Relaxed surfaces of Ta7Pd3Ni18 (P21/m)

Miller indices refer to the conventional cell with roughly a = 4.6 Å, b = 5.2 Å, c = 29.7 Å, beta = 92.5°. A slab's termination, or an adsorbate's site, needn't be the most stable one. Unless it was free, the lattice is the bulk crystal's, which may come from another functional.

A (001) slab (36 Ni, 6 Pd and 14 Ta atoms), relaxed in RPBE:
56
Lattice="4.6518 0 0 0 5.2557 0 0 0 42.739" pbc="T T F"
Pd 0.795 3.942 7.185
Pd 3.117 2.635 7.468
Pd 3.117 5.248 7.468
Ta 0.806 1.314 7.789
Ta 2.175 3.942 9.672
Ni 2.273 1.314 9.783
Ni 4.583 2.636 9.757
Ni 4.583 5.247 9.757
Ni 3.068 2.631 11.836
Ni 3.068 5.253 11.836
Ta 0.764 1.314 11.883
Ni 0.666 3.942 11.851
Ta 2.205 3.942 13.947
Ni 2.308 1.314 13.961
Ni 4.553 2.649 13.981
Ni 4.553 5.235 13.981
Ta 0.757 1.314 16.065
Ni 3.063 2.632 16.095
Ni 0.715 3.942 16.076
Ni 3.063 5.252 16.095
Ni 3.904 1.314 18.201
Ni 1.569 2.632 18.195
Ta 3.895 3.942 18.209
Ni 1.569 5.252 18.195
Ni 0.087 0.005 20.314
Ta 2.414 1.314 20.305
Ni 0.087 2.623 20.314
Ni 2.41 3.942 20.316
Ni 0.926 1.314 22.423
Ni 3.248 2.633 22.425
Ta 0.921 3.942 22.434
Ni 3.248 5.251 22.425
Ni 1.766 0.004 24.544
Ta 4.092 1.314 24.53
Ni 1.766 2.624 24.544
Ni 4.083 3.942 24.538
Ni 0.272 0.004 26.644
Ni 0.272 2.624 26.644
Ni 2.62 1.314 26.663
Ta 2.578 3.942 26.674
Ni 3.434 0.021 28.758
Ta 1.13 1.314 28.792
Ni 3.434 2.607 28.758
Ni 1.027 3.942 28.778
Ni 0.268 0.003 30.903
Ni 2.67 1.314 30.888
Ni 0.268 2.625 30.903
Ta 2.571 3.942 30.856
Ni 3.404 0.008 32.982
Ni 3.404 2.619 32.982
Ni 1.063 3.942 32.956
Ta 1.16 1.314 33.067
Ta 2.529 3.942 34.95
Pd 0.218 0.007 35.271
Pd 0.218 2.621 35.271
Pd 2.54 1.314 35.554

A (001) slab with C added as an adsorbate (1 C, 72 Ni, 12 Pd and 28 Ta atoms), relaxed in RPBE with the first 96 atoms held:
113
Lattice="4.6518 5.2557 0 -4.6518 5.2557 0 0 0 42.739" pbc="T T F"
Pd 0.795 3.942 5.935
Pd 0.795 9.198 5.935
Pd -1.535 2.635 6.218
Pd -1.535 5.248 6.218
Pd 3.117 5.248 6.218
Pd -1.535 7.891 6.218
Ta 0.806 1.314 6.539
Ta 0.806 6.57 6.539
Ta -2.477 3.942 8.422
Ta 2.175 3.942 8.422
Ni -0.068 2.636 8.507
Ni -0.068 5.247 8.507
Ni 4.583 5.247 8.507
Ni -2.379 6.57 8.533
Ni 2.273 6.57 8.533
Ni -0.068 7.892 8.507
Ta 0.764 1.314 10.633
Ni -1.584 2.631 10.586
Ni 0.666 3.942 10.601
Ni -1.584 5.253 10.586
Ni 3.068 5.253 10.586
Ta 0.764 6.57 10.633
Ni -1.584 7.887 10.586
Ni 0.666 9.198 10.601
Ni -0.099 2.649 12.731
Ta -2.447 3.942 12.697
Ta 2.205 3.942 12.697
Ni -0.099 5.235 12.731
Ni 4.553 5.235 12.731
Ni -2.343 6.57 12.711
Ni 2.308 6.57 12.711
Ni -0.099 7.905 12.731
Ta 0.757 1.314 14.815
Ni -1.588 2.632 14.845
Ni 0.715 3.942 14.826
Ni -1.588 5.252 14.845
Ni 3.063 5.252 14.845
Ta 0.757 6.57 14.815
Ni -1.588 7.888 14.845
Ni 0.715 9.198 14.826
Ni 1.569 2.632 16.945
Ni -3.082 5.252 16.945
Ni 1.569 5.252 16.945
Ni 1.569 7.887 16.945
Ni -0.748 1.314 16.951
Ta -0.756 3.942 16.959
Ni -0.748 6.57 16.951
Ta -0.756 9.198 16.959
Ni 0.087 2.623 19.064
Ni -2.242 3.942 19.066
Ni 2.41 3.942 19.066
Ni -4.565 5.26 19.064
Ni 0.087 5.26 19.064
Ta -2.237 6.57 19.055
Ta 2.414 6.57 19.055
Ni 0.087 7.879 19.064
Ni 0.926 1.314 21.173
Ni -1.404 2.633 21.175
Ta 0.921 3.942 21.184
Ni -1.404 5.251 21.175
Ni 3.248 5.251 21.175
Ni 0.926 6.57 21.173
Ni -1.404 7.888 21.175
Ta 0.921 9.198 21.184
Ta -0.56 1.314 23.28
Ni 1.766 2.624 23.294
Ni -0.569 3.942 23.288
Ni -2.886 5.26 23.294
Ni 1.766 5.26 23.294
Ta -0.56 6.57 23.28
Ni 1.766 7.88 23.294
Ni -0.569 9.198 23.288
Ni 0.272 2.624 25.394
Ta -2.074 3.942 25.424
Ta 2.578 3.942 25.424
Ni -4.38 5.26 25.394
Ni 0.272 5.26 25.394
Ni -2.032 6.57 25.413
Ni 2.62 6.57 25.413
Ni 0.272 7.879 25.394
Ta 1.13 1.314 27.542
Ni -1.217 2.607 27.508
Ni 1.027 3.942 27.528
Ni -1.217 5.277 27.508
Ni 3.434 5.277 27.508
Ta 1.13 6.57 27.542
Ni -1.217 7.863 27.508
Ni 1.027 9.198 27.528
Ta -2.081 3.942 29.606
Ta 2.571 3.942 29.606
Ni -1.982 6.57 29.638
Ni 2.67 6.57 29.638
Ni 0.268 2.625 29.653
Ni -4.384 5.259 29.653
Ni 0.268 5.259 29.653
Ni 0.268 7.881 29.653
Ni 1.068 3.941 31.701
Ni 3.434 5.305 31.687
Ni -1.217 7.833 31.687
Ni 1.054 9.197 31.684
Ta 1.168 1.335 31.829
Ni -1.234 2.621 31.751
Ni -1.235 5.262 31.751
Ta 1.168 6.547 31.829
Ta -2.163 3.941 33.682
Ta 2.627 3.941 33.692
Pd -4.441 5.279 34.01
Pd 0.21 7.858 34.01
Pd 0.11 2.63 34.23
Pd 0.11 5.251 34.229
Pd 2.498 6.549 34.316
Pd -2.154 6.588 34.316
C 1.252 3.941 35.179

A (001) slab with C added as an adsorbate (1 C, 72 Ni, 12 Pd and 28 Ta atoms), relaxed in RPBE with the first 96 atoms held:
113
Lattice="4.6518 5.2557 0 -4.6518 5.2557 0 0 0 42.739" pbc="T T F"
Pd 0.795 3.942 5.935
Pd 0.795 9.198 5.935
Pd -1.535 2.635 6.218
Pd -1.535 5.248 6.218
Pd 3.117 5.248 6.218
Pd -1.535 7.891 6.218
Ta 0.806 1.314 6.539
Ta 0.806 6.57 6.539
Ta -2.477 3.942 8.422
Ta 2.175 3.942 8.422
Ni -0.068 2.636 8.507
Ni -0.068 5.247 8.507
Ni 4.583 5.247 8.507
Ni -2.379 6.57 8.533
Ni 2.273 6.57 8.533
Ni -0.068 7.892 8.507
Ta 0.764 1.314 10.633
Ni -1.584 2.631 10.586
Ni 0.666 3.942 10.601
Ni -1.584 5.253 10.586
Ni 3.068 5.253 10.586
Ta 0.764 6.57 10.633
Ni -1.584 7.887 10.586
Ni 0.666 9.198 10.601
Ni -0.099 2.649 12.731
Ta -2.447 3.942 12.697
Ta 2.205 3.942 12.697
Ni -0.099 5.235 12.731
Ni 4.553 5.235 12.731
Ni -2.343 6.57 12.711
Ni 2.308 6.57 12.711
Ni -0.099 7.905 12.731
Ta 0.757 1.314 14.815
Ni -1.588 2.632 14.845
Ni 0.715 3.942 14.826
Ni -1.588 5.252 14.845
Ni 3.063 5.252 14.845
Ta 0.757 6.57 14.815
Ni -1.588 7.888 14.845
Ni 0.715 9.198 14.826
Ni 1.569 2.632 16.945
Ni -3.082 5.252 16.945
Ni 1.569 5.252 16.945
Ni 1.569 7.887 16.945
Ni -0.748 1.314 16.951
Ta -0.756 3.942 16.959
Ni -0.748 6.57 16.951
Ta -0.756 9.198 16.959
Ni 0.087 2.623 19.064
Ni -2.242 3.942 19.066
Ni 2.41 3.942 19.066
Ni -4.565 5.26 19.064
Ni 0.087 5.26 19.064
Ta -2.237 6.57 19.055
Ta 2.414 6.57 19.055
Ni 0.087 7.879 19.064
Ni 0.926 1.314 21.173
Ni -1.404 2.633 21.175
Ta 0.921 3.942 21.184
Ni -1.404 5.251 21.175
Ni 3.248 5.251 21.175
Ni 0.926 6.57 21.173
Ni -1.404 7.888 21.175
Ta 0.921 9.198 21.184
Ta -0.56 1.314 23.28
Ni 1.766 2.624 23.294
Ni -0.569 3.942 23.288
Ni -2.886 5.26 23.294
Ni 1.766 5.26 23.294
Ta -0.56 6.57 23.28
Ni 1.766 7.88 23.294
Ni -0.569 9.198 23.288
Ni 0.272 2.624 25.394
Ta -2.074 3.942 25.424
Ta 2.578 3.942 25.424
Ni -4.38 5.26 25.394
Ni 0.272 5.26 25.394
Ni -2.032 6.57 25.413
Ni 2.62 6.57 25.413
Ni 0.272 7.879 25.394
Ta 1.13 1.314 27.542
Ni -1.217 2.607 27.508
Ni 1.027 3.942 27.528
Ni -1.217 5.277 27.508
Ni 3.434 5.277 27.508
Ta 1.13 6.57 27.542
Ni -1.217 7.863 27.508
Ni 1.027 9.198 27.528
Ta -2.081 3.942 29.606
Ta 2.571 3.942 29.606
Ni -1.982 6.57 29.638
Ni 2.67 6.57 29.638
Ni 0.268 2.625 29.653
Ni -4.384 5.259 29.653
Ni 0.268 5.259 29.653
Ni 0.268 7.881 29.653
Ni 1.04 3.938 31.694
Ni -1.278 5.263 31.727
Ni -1.278 7.877 31.727
Ni 1.04 9.201 31.694
Ta 1.155 1.314 31.795
Ni -1.266 2.631 31.752
Ni 3.385 5.253 31.752
Ta 1.152 6.57 31.823
Ta 2.412 3.915 33.722
Ta -2.24 3.968 33.722
Pd 0.128 5.27 33.985
Pd 0.128 7.869 33.985
Pd 0.075 2.637 34.076
Pd -4.577 5.247 34.076
Pd -2.22 6.57 34.54
Pd 2.409 6.57 34.809
C -0.38 1.314 35.447

A (001) slab with O added as an adsorbate (72 Ni, 1 O, 12 Pd and 28 Ta atoms), relaxed in RPBE with the first 96 atoms held:
113
Lattice="4.6518 5.2557 0 -4.6518 5.2557 0 0 0 42.739" pbc="T T F"
Pd 0.795 3.942 5.935
Pd 0.795 9.198 5.935
Pd -1.535 2.635 6.218
Pd -1.535 5.248 6.218
Pd 3.117 5.248 6.218
Pd -1.535 7.891 6.218
Ta 0.806 1.314 6.539
Ta 0.806 6.57 6.539
Ta -2.477 3.942 8.422
Ta 2.175 3.942 8.422
Ni -0.068 2.636 8.507
Ni -0.068 5.247 8.507
Ni 4.583 5.247 8.507
Ni -2.379 6.57 8.533
Ni 2.273 6.57 8.533
Ni -0.068 7.892 8.507
Ta 0.764 1.314 10.633
Ni -1.584 2.631 10.586
Ni 0.666 3.942 10.601
Ni -1.584 5.253 10.586
Ni 3.068 5.253 10.586
Ta 0.764 6.57 10.633
Ni -1.584 7.887 10.586
Ni 0.666 9.198 10.601
Ni -0.099 2.649 12.731
Ta -2.447 3.942 12.697
Ta 2.205 3.942 12.697
Ni -0.099 5.235 12.731
Ni 4.553 5.235 12.731
Ni -2.343 6.57 12.711
Ni 2.308 6.57 12.711
Ni -0.099 7.905 12.731
Ta 0.757 1.314 14.815
Ni -1.588 2.632 14.845
Ni 0.715 3.942 14.826
Ni -1.588 5.252 14.845
Ni 3.063 5.252 14.845
Ta 0.757 6.57 14.815
Ni -1.588 7.888 14.845
Ni 0.715 9.198 14.826
Ni 1.569 2.632 16.945
Ni -3.082 5.252 16.945
Ni 1.569 5.252 16.945
Ni 1.569 7.887 16.945
Ni -0.748 1.314 16.951
Ta -0.756 3.942 16.959
Ni -0.748 6.57 16.951
Ta -0.756 9.198 16.959
Ni 0.087 2.623 19.064
Ni -2.242 3.942 19.066
Ni 2.41 3.942 19.066
Ni -4.565 5.26 19.064
Ni 0.087 5.26 19.064
Ta -2.237 6.57 19.055
Ta 2.414 6.57 19.055
Ni 0.087 7.879 19.064
Ni 0.926 1.314 21.173
Ni -1.404 2.633 21.175
Ta 0.921 3.942 21.184
Ni -1.404 5.251 21.175
Ni 3.248 5.251 21.175
Ni 0.926 6.57 21.173
Ni -1.404 7.888 21.175
Ta 0.921 9.198 21.184
Ta -0.56 1.314 23.28
Ni 1.766 2.624 23.294
Ni -0.569 3.942 23.288
Ni -2.886 5.26 23.294
Ni 1.766 5.26 23.294
Ta -0.56 6.57 23.28
Ni 1.766 7.88 23.294
Ni -0.569 9.198 23.288
Ni 0.272 2.624 25.394
Ta -2.074 3.942 25.424
Ta 2.578 3.942 25.424
Ni -4.38 5.26 25.394
Ni 0.272 5.26 25.394
Ni -2.032 6.57 25.413
Ni 2.62 6.57 25.413
Ni 0.272 7.879 25.394
Ta 1.13 1.314 27.542
Ni -1.217 2.607 27.508
Ni 1.027 3.942 27.528
Ni -1.217 5.277 27.508
Ni 3.434 5.277 27.508
Ta 1.13 6.57 27.542
Ni -1.217 7.863 27.508
Ni 1.027 9.198 27.528
Ta -2.081 3.942 29.606
Ta 2.571 3.942 29.606
Ni -1.982 6.57 29.638
Ni 2.67 6.57 29.638
Ni 0.268 2.625 29.653
Ni -4.384 5.259 29.653
Ni 0.268 5.259 29.653
Ni 0.268 7.881 29.653
Ni -1.272 2.637 31.733
Ni 1.057 3.941 31.679
Ni -1.271 5.246 31.733
Ni 3.41 5.269 31.707
Ni -1.241 7.869 31.707
Ni 1.02 9.196 31.703
Ta -3.497 6.552 31.78
Ta 1.155 6.586 31.782
Ta 2.553 3.941 33.662
Pd 0.245 2.619 33.944
Pd 0.244 5.261 33.945
Pd -4.408 5.263 33.999
Pd 0.243 7.873 34.002
Ta -2.11 3.94 34.174
Pd 2.564 6.518 34.173
Pd -2.088 6.617 34.168
O -1.714 3.937 35.89

A (001) slab (72 Ni, 12 Pd and 28 Ta atoms), relaxed in RPBE with the first 96 atoms held:
112
Lattice="4.6518 5.2557 0 -4.6518 5.2557 0 0 0 42.739" pbc="T T F"
Pd 0.795 3.942 5.935
Pd 0.795 9.198 5.935
Pd -1.535 2.635 6.218
Pd -1.535 5.248 6.218
Pd 3.117 5.248 6.218
Pd -1.535 7.891 6.218
Ta 0.806 1.314 6.539
Ta 0.806 6.57 6.539
Ta -2.477 3.942 8.422
Ta 2.175 3.942 8.422
Ni -0.068 2.636 8.507
Ni -0.068 5.247 8.507
Ni 4.583 5.247 8.507
Ni -2.379 6.57 8.533
Ni 2.273 6.57 8.533
Ni -0.068 7.892 8.507
Ta 0.764 1.314 10.633
Ni -1.584 2.631 10.586
Ni 0.666 3.942 10.601
Ni -1.584 5.253 10.586
Ni 3.068 5.253 10.586
Ta 0.764 6.57 10.633
Ni -1.584 7.887 10.586
Ni 0.666 9.198 10.601
Ni -0.099 2.649 12.731
Ta -2.447 3.942 12.697
Ta 2.205 3.942 12.697
Ni -0.099 5.235 12.731
Ni 4.553 5.235 12.731
Ni -2.343 6.57 12.711
Ni 2.308 6.57 12.711
Ni -0.099 7.905 12.731
Ta 0.757 1.314 14.815
Ni -1.588 2.632 14.845
Ni 0.715 3.942 14.826
Ni -1.588 5.252 14.845
Ni 3.063 5.252 14.845
Ta 0.757 6.57 14.815
Ni -1.588 7.888 14.845
Ni 0.715 9.198 14.826
Ni 1.569 2.632 16.945
Ni -3.082 5.252 16.945
Ni 1.569 5.252 16.945
Ni 1.569 7.887 16.945
Ni -0.748 1.314 16.951
Ta -0.756 3.942 16.959
Ni -0.748 6.57 16.951
Ta -0.756 9.198 16.959
Ni 0.087 2.623 19.064
Ni -2.242 3.942 19.066
Ni 2.41 3.942 19.066
Ni -4.565 5.26 19.064
Ni 0.087 5.26 19.064
Ta -2.237 6.57 19.055
Ta 2.414 6.57 19.055
Ni 0.087 7.879 19.064
Ni 0.926 1.314 21.173
Ni -1.404 2.633 21.175
Ta 0.921 3.942 21.184
Ni -1.404 5.251 21.175
Ni 3.248 5.251 21.175
Ni 0.926 6.57 21.173
Ni -1.404 7.888 21.175
Ta 0.921 9.198 21.184
Ta -0.56 1.314 23.28
Ni 1.766 2.624 23.294
Ni -0.569 3.942 23.288
Ni -2.886 5.26 23.294
Ni 1.766 5.26 23.294
Ta -0.56 6.57 23.28
Ni 1.766 7.88 23.294
Ni -0.569 9.198 23.288
Ni 0.272 2.624 25.394
Ta -2.074 3.942 25.424
Ta 2.578 3.942 25.424
Ni -4.38 5.26 25.394
Ni 0.272 5.26 25.394
Ni -2.032 6.57 25.413
Ni 2.62 6.57 25.413
Ni 0.272 7.879 25.394
Ta 1.13 1.314 27.542
Ni -1.217 2.607 27.508
Ni 1.027 3.942 27.528
Ni -1.217 5.277 27.508
Ni 3.434 5.277 27.508
Ta 1.13 6.57 27.542
Ni -1.217 7.863 27.508
Ni 1.027 9.198 27.528
Ta -2.081 3.942 29.606
Ta 2.571 3.942 29.606
Ni -1.982 6.57 29.638
Ni 2.67 6.57 29.638
Ni 0.268 2.625 29.653
Ni -4.384 5.259 29.653
Ni 0.268 5.259 29.653
Ni 0.268 7.881 29.653
Ni -1.248 2.62 31.731
Ni 1.067 3.942 31.706
Ni -1.248 5.264 31.731
Ni 3.403 5.264 31.732
Ni -1.249 7.875 31.732
Ni 1.065 9.198 31.706
Ta 1.159 1.313 31.817
Ta 1.159 6.571 31.817
Ta -2.123 3.942 33.698
Ta 2.529 3.942 33.699
Pd 0.218 2.62 34.023
Pd -4.433 5.263 34.026
Pd 0.218 5.263 34.023
Pd 0.219 7.876 34.026
Pd -2.111 6.57 34.3
Pd 2.541 6.569 34.3
